Relaxed structures from a DFT study of CNMe adsorbed on α-cristobalite SiO2(101) with 4.9 single silanols per nm²

They can include metastable forms and reference structures, such as a clean host or a free molecule. Learned potentials proposed many of the starting structures, and made any amorphous part.

A slab (C2H19NO64Si32), relaxed in r2SCAN+rVV10 with the first 40 atoms held:
118
Lattice="12.8567 0 0 -2.0524 12.6918 0 0 0 29" pbc="T T F"
H 7.08 2.814 5
H 3.353 5.987 5
H -0.375 9.16 5
H 8.755 12.333 5
H 1.73 0.184 5.474
H 10.859 3.357 5.474
H 7.132 6.53 5.474
H 3.405 9.703 5.474
O 5.86 1.102 6.332
O 2.133 4.275 6.332
O 11.262 7.448 6.332
O 7.535 10.621 6.332
Si 6.589 2.542 6.355
Si 2.862 5.715 6.355
Si -0.866 8.888 6.355
Si 8.264 12.061 6.355
Si 2.254 0.294 6.843
O 9.267 0.518 6.773
Si 11.383 3.467 6.843
O 5.539 3.691 6.773
Si 7.656 6.64 6.843
O 1.812 6.864 6.773
Si 3.929 9.813 6.843
O 10.941 10.037 6.773
O 0 2.816 6.898
O 9.129 5.989 6.898
O 5.402 9.162 6.898
O 1.675 12.335 6.898
Si 5.232 0.017 7.345
O 2.383 1.84 7.29
Si 1.505 3.19 7.345
O 11.512 5.013 7.29
Si 10.634 6.363 7.345
O 7.785 8.186 7.29
Si 6.907 9.536 7.345
O 4.058 11.358 7.29
O 7.806 2.577 7.414
O 4.078 5.75 7.414
O 0.351 8.923 7.414
O 9.48 12.096 7.414
Si 1.648 8.065 7.845
Si 9.105 1.718 7.854
O 10.407 2.674 7.864
Si 5.376 4.893 7.855
O 6.681 5.844 7.864
O 2.952 9.018 7.866
Si 10.782 11.239 7.85
O -0.774 12.196 7.863
O 5.26 0.658 8.825
O 1.534 3.839 8.82
O 10.634 6.993 8.832
O 6.939 10.16 8.832
O 1.422 7.474 9.329
O 8.922 1.137 9.35
O 5.168 4.337 9.358
O 10.614 10.667 9.352
O 0.071 2.164 10.209
O 1.773 11.673 10.241
Si 4.603 0.403 10.271
Si 0.858 3.578 10.254
O 9.198 5.35 10.293
Si 9.982 6.766 10.291
O 5.517 8.481 10.266
Si 6.288 9.905 10.284
O 3.578 1.601 10.616
O -0.168 4.776 10.598
O 8.986 7.985 10.644
O 5.262 11.112 10.606
Si 1.935 7.667 10.848
Si 9.396 1.348 10.886
Si 5.651 4.527 10.895
Si -1.76 10.892 10.882
O 3.4 7.027 11.034
O 10.874 0.746 11.131
O 7.117 3.892 11.097
O -0.294 10.268 11.147
O 2.073 9.232 11.227
O -1.639 12.459 11.249
O 9.5 2.913 11.259
O 5.769 6.081 11.316
O 5.763 0.411 11.397
Si 12.419 1.134 11.359
O 2.012 3.589 11.386
Si 8.652 4.283 11.393
O 11.166 6.776 11.397
Si 4.922 7.458 11.378
O 7.443 9.937 11.415
Si 1.263 10.62 11.366
Si -0.379 5.901 11.74
Si 5.035 12.239 11.749
O 8.355 0.548 11.833
Si 3.336 2.734 11.75
O 4.603 3.729 11.84
O 0.891 6.901 11.82
Si 8.791 9.118 11.795
O 10.051 10.128 11.841
O -0.208 1.838 12.814
O 5.081 8.196 12.811
O 1.5 11.26 12.847
O 8.775 4.911 12.883
H 0.699 1.799 13.15
O 2.969 2.028 13.173
H 9.659 5.098 13.217
O -0.67 5.2 13.182
H 2.413 11.231 13.169
O 4.688 11.517 13.168
H -0.416 4.275 13.282
O 8.687 8.478 13.275
H 5.117 10.67 13.339
H 3.404 1.196 13.384
H 7.938 7.903 13.457
H 4.336 8.131 13.453
H -0.273 8.897 13.613
C 2.661 8.26 14.352
N 1.51 8.346 14.465
C 0.099 8.436 14.528
H -0.32 7.435 14.626
H -0.19 9.046 15.382

A slab (C2H19NO64Si32), relaxed in r2SCAN+rVV10 with the first 40 atoms held:
118
Lattice="12.8567 0 0 -2.0524 12.6918 0 0 0 29" pbc="T T F"
H 7.08 2.814 5
H 3.353 5.987 5
H -0.375 9.16 5
H 8.755 12.333 5
H 1.73 0.184 5.474
H 10.859 3.357 5.474
H 7.132 6.53 5.474
H 3.405 9.703 5.474
O 5.86 1.102 6.332
O 2.133 4.275 6.332
O 11.262 7.448 6.332
O 7.535 10.621 6.332
Si 6.589 2.542 6.355
Si 2.862 5.715 6.355
Si -0.866 8.888 6.355
Si 8.264 12.061 6.355
Si 2.254 0.294 6.843
O 9.267 0.518 6.773
Si 11.383 3.467 6.843
O 5.539 3.691 6.773
Si 7.656 6.64 6.843
O 1.812 6.864 6.773
Si 3.929 9.813 6.843
O 10.941 10.037 6.773
O 0 2.816 6.898
O 9.129 5.989 6.898
O 5.402 9.162 6.898
O 1.675 12.335 6.898
Si 5.232 0.017 7.345
O 2.383 1.84 7.29
Si 1.505 3.19 7.345
O 11.512 5.013 7.29
Si 10.634 6.363 7.345
O 7.785 8.186 7.29
Si 6.907 9.536 7.345
O 4.058 11.358 7.29
O 7.806 2.577 7.414
O 4.078 5.75 7.414
O 0.351 8.923 7.414
O 9.48 12.096 7.414
Si 9.104 1.717 7.851
O 10.406 2.673 7.864
Si 5.378 4.892 7.851
O 6.68 5.847 7.865
Si 1.647 8.065 7.852
O 2.954 9.016 7.864
Si 10.782 11.24 7.851
O -0.774 12.196 7.862
O 5.272 0.661 8.822
O 1.541 3.828 8.826
O 10.629 6.997 8.829
O 6.936 10.16 8.832
O 8.907 1.132 9.345
O 5.187 4.311 9.348
O 1.417 7.503 9.348
O 10.605 10.679 9.354
O 0.043 2.182 10.214
O 1.793 11.659 10.222
Si 4.604 0.397 10.259
Si 0.857 3.582 10.26
O 9.177 5.378 10.302
Si 9.981 6.787 10.29
O 5.452 8.539 10.274
Si 6.279 9.931 10.284
O 3.564 1.59 10.586
O -0.144 4.799 10.596
O 8.986 8.008 10.637
O 5.276 11.161 10.598
Si 9.387 1.358 10.875
Si 5.65 4.525 10.884
Si 1.925 7.683 10.876
Si 11.088 10.908 10.884
O 3.393 7.042 11.037
O 10.856 0.74 11.118
O 7.115 3.903 11.149
O -0.298 10.294 11.128
O 9.506 2.928 11.223
O 5.761 6.088 11.265
O 2.061 9.244 11.282
O -1.646 12.478 11.253
O 5.754 0.435 11.397
Si 12.396 1.142 11.355
O 2.005 3.553 11.403
Si 8.662 4.294 11.393
O 11.166 6.787 11.388
Si 4.918 7.467 11.367
O 7.43 9.945 11.415
Si 1.254 10.637 11.369
Si 3.343 2.708 11.737
Si 5.03 12.269 11.75
O 8.337 0.596 11.846
O 4.595 3.729 11.826
Si -0.383 5.912 11.752
O 0.893 6.902 11.846
Si 8.784 9.134 11.796
O 10.033 10.156 11.839
O -0.264 1.847 12.816
O 5.12 8.158 12.82
O 1.483 11.357 12.819
O 8.825 4.88 12.9
H 3.288 1.02 13.201
H 0.619 1.777 13.2
O 3.092 1.966 13.168
H 9.719 5.1 13.194
O -0.726 5.173 13.16
H 2.383 11.296 13.169
O 4.688 11.542 13.167
H -0.446 4.256 13.257
O 8.684 8.486 13.271
H 5.091 10.682 13.332
H 7.973 7.862 13.446
H 5.268 7.527 13.56
H 5.576 2.859 14.167
H 7.314 3.257 14.234
C 5.796 5.935 14.495
N 6.034 4.805 14.604
C 6.341 3.428 14.694
H 6.369 3.129 15.741

A slab (C2H19NO64Si32), relaxed in r2SCAN+rVV10 with the first 40 atoms held:
118
Lattice="12.8567 0 0 -2.0524 12.6918 0 0 0 29" pbc="T T F"
H 7.08 2.814 5
H 3.353 5.987 5
H -0.375 9.16 5
H 8.755 12.333 5
H 1.73 0.184 5.474
H 10.859 3.357 5.474
H 7.132 6.53 5.474
H 3.405 9.703 5.474
O 5.86 1.102 6.332
O 2.133 4.275 6.332
O 11.262 7.448 6.332
O 7.535 10.621 6.332
Si 6.589 2.542 6.355
Si 2.862 5.715 6.355
Si -0.866 8.888 6.355
Si 8.264 12.061 6.355
Si 2.254 0.294 6.843
O 9.267 0.518 6.773
Si 11.383 3.467 6.843
O 5.539 3.691 6.773
Si 7.656 6.64 6.843
O 1.812 6.864 6.773
Si 3.929 9.813 6.843
O 10.941 10.037 6.773
O 0 2.816 6.898
O 9.129 5.989 6.898
O 5.402 9.162 6.898
O 1.675 12.335 6.898
Si 5.232 0.017 7.345
O 2.383 1.84 7.29
Si 1.505 3.19 7.345
O 11.512 5.013 7.29
Si 10.634 6.363 7.345
O 7.785 8.186 7.29
Si 6.907 9.536 7.345
O 4.058 11.358 7.29
O 7.806 2.577 7.414
O 4.078 5.75 7.414
O 0.351 8.923 7.414
O 9.48 12.096 7.414
Si 10.781 11.237 7.85
Si 9.108 1.72 7.854
O 10.408 2.677 7.862
Si 5.378 4.892 7.852
O 6.679 5.848 7.863
Si 1.649 8.064 7.851
O 2.952 9.019 7.864
O -0.777 12.196 7.864
O 5.244 0.662 8.821
O 1.519 3.833 8.825
O 10.664 7.016 8.817
O 6.898 10.168 8.833
O 5.191 4.309 9.347
O 1.44 7.48 9.341
O 10.603 10.651 9.346
O 8.943 1.155 9.359
O 9.169 5.382 10.218
Si 9.97 6.788 10.248
Si 4.564 0.435 10.261
O 0.048 2.205 10.268
Si 0.844 3.616 10.267
O 5.431 8.57 10.316
Si 6.238 9.974 10.295
O 1.713 11.717 10.251
O 3.554 1.658 10.577
O -0.166 4.832 10.595
O 8.964 8.008 10.565
O 5.264 11.215 10.631
Si 9.393 1.4 10.897
Si 5.658 4.548 10.881
Si 1.924 7.703 10.871
Si 11.07 10.881 10.879
O 7.129 3.941 11.146
O 3.381 7.061 11.105
O 10.855 0.781 11.198
O 9.524 2.974 11.239
O 5.774 6.118 11.223
O 2.059 9.273 11.215
O -0.322 10.277 11.166
O -1.679 12.453 11.227
O 5.713 0.46 11.392
Si 12.411 1.141 11.39
O 2.001 3.634 11.399
Si 8.673 4.339 11.363
O 11.119 6.802 11.388
Si 4.912 7.476 11.401
O 7.42 9.967 11.403
Si 1.234 10.649 11.38
Si 3.331 2.774 11.732
Si -0.408 5.954 11.741
Si 8.743 9.104 11.738
O 8.319 0.661 11.845
O 4.601 3.767 11.83
O 0.858 6.953 11.834
O 10.005 10.12 11.833
Si 5.005 12.335 11.785
O 8.906 5.041 12.819
O -0.168 1.757 12.877
O 5.029 8.056 12.905
O 1.485 11.293 12.855
H 0.768 1.8 13.129
O 2.97 2.045 13.147
H 9.812 5 13.157
O -0.767 5.241 13.162
H 8.683 7.414 13.206
H 5.894 8.316 13.239
O 8.492 8.359 13.161
H 2.389 11.231 13.195
O 4.675 11.68 13.22
H 3.437 1.229 13.359
H -0.3 4.433 13.393
H 5.445 11.392 13.763
H 10.096 12.307 14.268
H 10.246 10.54 14.44
C 7.207 11.17 14.465
N 8.35 11.292 14.626
C 9.745 11.431 14.815
H 9.954 11.557 15.877

A slab (C2H19NO64Si32), relaxed in r2SCAN+rVV10 with the first 40 atoms held:
118
Lattice="12.8567 0 0 -2.0524 12.6918 0 0 0 29" pbc="T T F"
H 7.08 2.814 5
H 3.353 5.987 5
H -0.375 9.16 5
H 8.755 12.333 5
H 1.73 0.184 5.474
H 10.859 3.357 5.474
H 7.132 6.53 5.474
H 3.405 9.703 5.474
O 5.86 1.102 6.332
O 2.133 4.275 6.332
O 11.262 7.448 6.332
O 7.535 10.621 6.332
Si 6.589 2.542 6.355
Si 2.862 5.715 6.355
Si -0.866 8.888 6.355
Si 8.264 12.061 6.355
Si 2.254 0.294 6.843
O 9.267 0.518 6.773
Si 11.383 3.467 6.843
O 5.539 3.691 6.773
Si 7.656 6.64 6.843
O 1.812 6.864 6.773
Si 3.929 9.813 6.843
O 10.941 10.037 6.773
O 0 2.816 6.898
O 9.129 5.989 6.898
O 5.402 9.162 6.898
O 1.675 12.335 6.898
Si 5.232 0.017 7.345
O 2.383 1.84 7.29
Si 1.505 3.19 7.345
O 11.512 5.013 7.29
Si 10.634 6.363 7.345
O 7.785 8.186 7.29
Si 6.907 9.536 7.345
O 4.058 11.358 7.29
O 7.806 2.577 7.414
O 4.078 5.75 7.414
O 0.351 8.923 7.414
O 9.48 12.096 7.414
Si 9.106 1.719 7.854
O 10.408 2.675 7.864
Si 5.377 4.894 7.858
O 6.68 5.85 7.863
Si 1.643 8.061 7.85
O 2.954 9.012 7.866
Si 10.782 11.237 7.853
O -0.775 12.195 7.864
O 5.269 0.665 8.822
O 1.53 3.835 8.822
O 10.666 7.011 8.819
O 6.908 10.157 8.834
O 1.383 7.468 9.325
O 8.928 1.15 9.358
O 5.2 4.35 9.371
O 10.605 10.665 9.356
O 0.09 2.161 10.235
O 9.204 5.359 10.236
O 1.798 11.676 10.234
Si 4.609 0.412 10.268
Si 0.865 3.583 10.264
Si 10.003 6.767 10.26
Si 6.3 9.959 10.309
O 5.552 8.529 10.413
O 3.576 1.607 10.603
O -0.162 4.779 10.608
O 8.994 7.986 10.59
O 5.279 11.159 10.645
Si 1.939 7.654 10.837
Si 9.412 1.371 10.89
Si 5.67 4.53 10.914
O 3.411 6.995 10.891
Si -1.738 10.874 10.881
O 10.882 0.756 11.138
O 7.15 3.933 11.142
O -0.267 10.266 11.11
O 2.1 9.226 11.168
O 9.531 2.94 11.256
Si 1.29 10.605 11.348
O -1.646 12.438 11.26
O 5.764 0.445 11.401
Si 12.431 1.124 11.377
O 2.03 3.603 11.387
Si 8.696 4.316 11.375
O 5.772 6.084 11.362
O 11.162 6.785 11.387
Si 4.877 7.431 11.402
O 7.514 10.035 11.377
Si 3.344 2.733 11.746
Si -0.377 5.915 11.747
Si 8.801 9.121 11.725
O 8.361 0.602 11.85
O 4.627 3.712 11.842
O 0.908 6.89 11.823
O 10.095 10.071 11.848
Si 5.04 12.294 11.782
O -0.195 1.805 12.839
O 8.927 5.011 12.834
O 1.532 11.241 12.828
C 4.729 8.177 13.123
O 8.41 8.4 13.141
H 2.445 11.22 13.146
H 0.711 1.764 13.175
O 2.976 2.02 13.165
H 9.832 4.966 13.174
O -0.746 5.21 13.169
O 4.694 11.6 13.21
H 8.707 7.493 13.282
H 3.416 1.191 13.379
H -0.334 4.362 13.367
H 6.62 8.675 13.429
H 5.206 10.828 13.497
N 3.571 8.089 13.629
O 5.721 8.902 13.746
C 3.313 8.699 14.923
H 3.402 9.789 14.874
H 2.303 8.449 15.238
H 4.029 8.357 15.677
